Relaxed structures from a DFT study of a vacancy of As next to a vacancy of Ga in InGaAs2 (P-4m2); In and Ga in alternate (001) planes (the real alloy is mostly random)

They can include metastable forms, forms that only their symmetry keeps from distorting, and reference structures, such as a clean host or a free molecule. Many lattices were held, and may come from another functional. Learned potentials proposed many of the starting structures, and made any amorphous part.

A supercell with the defect (107 As, 53 Ga and 54 In atoms, charge -2), relaxed in r2SCAN:
214
Lattice="12.459 -12.459 0 12.459 12.459 0 0 0 17.7673" pbc="T T T"
In 8.316 -4.147 -0.002
In 4.148 0.003 0.004
In 8.311 0.003 0.004
In 16.608 -0.001 0.007
In 20.769 0 0.007
In 4.155 4.144 0.011
In 8.304 4.144 0.011
As 12.468 -10.379 1.601
As 8.311 -6.225 1.609
As 12.469 -6.231 1.604
As 16.615 -6.235 1.613
As 4.151 -2.075 1.614
As 8.309 -2.075 1.614
As 12.466 -2.08 1.603
As 16.617 -2.085 1.605
As 20.761 -2.085 1.604
As 4.154 2.071 1.625
As 8.305 2.071 1.625
As 12.45 2.079 1.601
As 16.606 2.087 1.606
As 20.772 2.087 1.606
As 8.303 6.224 1.613
As 12.45 6.228 1.604
As 16.607 6.234 1.609
As 12.452 10.379 1.603
Ga 10.392 -10.372 2.961
Ga 6.23 -6.225 2.962
Ga 10.393 -6.228 2.962
Ga 14.54 -6.24 2.975
Ga 6.23 -2.069 2.972
Ga 10.39 -2.076 2.967
Ga 14.543 -2.094 2.96
Ga 18.689 -2.109 2.97
Ga 2.078 2.08 2.984
Ga 6.229 2.094 3
Ga 10.381 2.079 2.984
Ga 14.527 2.087 2.96
Ga 18.689 2.084 2.955
Ga 6.23 6.207 2.987
Ga 10.378 6.219 2.975
Ga 14.525 6.231 2.962
Ga 10.375 10.365 2.96
Ga 14.528 10.383 2.967
As 10.4 -8.3 4.324
As 14.572 -8.307 4.34
As 6.23 -4.151 4.324
As 10.394 -4.152 4.322
As 14.552 -4.153 4.322
As 18.688 -4.169 4.333
As 2.071 -0.007 4.334
As 6.23 -0.002 4.335
As 10.388 -0.007 4.334
As 14.522 -0.002 4.308
As 18.689 -0.002 4.298
As 22.855 -0.002 4.308
As 10.347 4.152 4.34
As 14.518 4.159 4.324
As 18.689 4.16 4.32
As 10.366 8.306 4.322
As 14.524 8.307 4.322
As 6.23 4.153 4.365
In 8.317 -8.287 5.922
In 12.487 -8.288 5.935
In 12.478 -4.164 5.931
In 4.145 -4.139 5.928
In 8.314 -4.139 5.928
In 16.608 0.013 5.898
In 20.769 0.013 5.898
In 12.431 4.172 5.936
In 16.601 4.173 5.922
In 12.44 8.295 5.931
In 16.619 -8.192 6.026
In 16.615 -4.331 5.965
In 4.15 0.028 5.952
In 8.309 0.028 5.952
In 12.466 -0.008 5.953
In 8.299 4.266 6.026
In 8.303 8.128 5.964
In 12.453 12.45 5.953
As 12.467 -10.375 7.537
As 8.313 -6.216 7.54
As 4.141 -2.074 7.544
As 8.318 -2.074 7.544
As 16.601 -2.113 7.479
As 20.776 -2.114 7.479
As 4.174 2.097 7.545
As 8.285 2.097 7.545
As 12.451 2.084 7.537
As 16.608 2.085 7.523
As 20.769 2.085 7.523
As 16.605 6.243 7.541
As 12.479 -6.219 7.557
As 12.502 -2.094 7.558
As 12.439 6.24 7.557
As 12.416 10.365 7.559
As 16.825 -6.222 7.717
As 8.093 6.237 7.717
Ga 18.689 -1.643 8.596
Ga 14.656 -6.227 8.791
Ga 10.262 6.231 8.791
Ga 10.391 -10.375 8.883
Ga 6.229 -6.21 8.884
Ga 10.404 -6.222 8.887
Ga 6.23 -2.084 8.898
Ga 10.407 -2.085 8.898
Ga 14.582 -2.106 8.94
Ga 22.795 -2.106 8.94
Ga 2.103 2.097 8.89
Ga 10.356 2.097 8.89
Ga 14.527 2.084 8.883
Ga 18.688 2.145 8.868
Ga 14.514 6.237 8.888
Ga 14.511 10.374 8.898
Ga 6.229 2.136 8.99
As 6.229 4.306 10.066
As 10.397 -8.304 10.242
As 14.577 -8.287 10.232
As 2.077 0.001 10.236
As 6.229 -0.021 10.24
As 10.382 0.001 10.236
As 14.541 0.007 10.239
As 22.836 0.006 10.238
As 10.341 4.172 10.232
As 14.521 4.155 10.242
As 18.689 4.186 10.249
As 6.23 -4.155 10.258
As 10.477 -4.157 10.265
As 14.823 -4.181 10.273
As 18.688 0.091 10.275
As 10.095 8.278 10.273
As 14.441 8.302 10.265
In 17.176 -4.186 11.71
In 20.201 -4.186 11.711
In 8.323 -8.309 11.844
In 12.508 -8.307 11.82
In 8.354 -4.152 11.835
In 12.655 -4.158 11.809
In 0.004 -0.001 11.844
In 4.158 0.003 11.848
In 8.3 0.002 11.848
In 12.455 -0.001 11.844
In 4.283 4.113 11.763
In 8.176 4.113 11.763
In 16.595 4.15 11.844
In 12.41 4.152 11.82
In 12.263 8.301 11.809
In 16.565 8.307 11.835
In 16.584 -0.032 11.878
In 20.792 -0.032 11.878
As 12.463 -10.377 13.448
As 8.317 -6.228 13.449
As 12.492 -6.227 13.432
As 16.659 -6.235 13.376
As 16.647 -2.152 13.41
As 20.73 -2.151 13.41
As 12.486 -2.091 13.437
As 12.455 2.082 13.448
As 8.259 6.224 13.377
As 12.426 6.232 13.432
As 16.601 6.231 13.449
As 12.432 10.368 13.437
As 4.144 -2.083 13.453
As 8.315 -2.083 13.453
As 4.153 2.082 13.451
As 8.306 2.082 13.451
As 16.615 2.073 13.455
As 20.762 2.073 13.455
Ga 14.592 -6.225 14.749
Ga 10.326 6.234 14.749
Ga 10.388 -10.39 14.802
Ga 6.23 -6.229 14.798
Ga 10.408 -6.227 14.787
Ga 6.229 -2.088 14.804
Ga 10.4 -2.09 14.795
Ga 14.571 -2.101 14.775
Ga 18.688 -2.058 14.801
Ga 22.806 -2.101 14.775
Ga 2.088 2.07 14.799
Ga 6.229 2.057 14.801
Ga 10.371 2.07 14.799
Ga 14.53 2.069 14.801
Ga 18.689 2.071 14.814
Ga 6.229 6.182 14.779
Ga 14.51 6.232 14.787
Ga 14.518 10.369 14.795
As 14.559 -8.299 16.14
As 14.557 -4.167 16.145
As 18.689 -4.169 16.136
As 14.549 -0.016 16.145
As 22.829 -0.017 16.145
As 10.359 4.16 16.14
As 10.361 8.292 16.145
As 10.396 -8.305 16.151
As 6.23 -4.161 16.164
As 10.396 -4.16 16.158
As 2.07 -0.011 16.156
As 6.229 -0.016 16.166
As 10.389 -0.011 16.156
As 18.689 0.005 16.176
As 6.23 4.127 16.173
As 14.522 4.154 16.151
As 18.689 4.156 16.158
As 14.522 8.299 16.158
In 8.317 -8.296 17.758
In 12.483 -8.301 17.751
In 12.484 -4.157 17.756
In 16.633 -4.168 17.759
In 20.744 -4.168 17.759
In 12.47 -0.004 17.757
In 24.907 -0.004 17.757
In 12.435 4.158 17.751
In 16.601 4.163 17.758
In 12.434 8.302 17.756
In 16.603 8.312 17.766
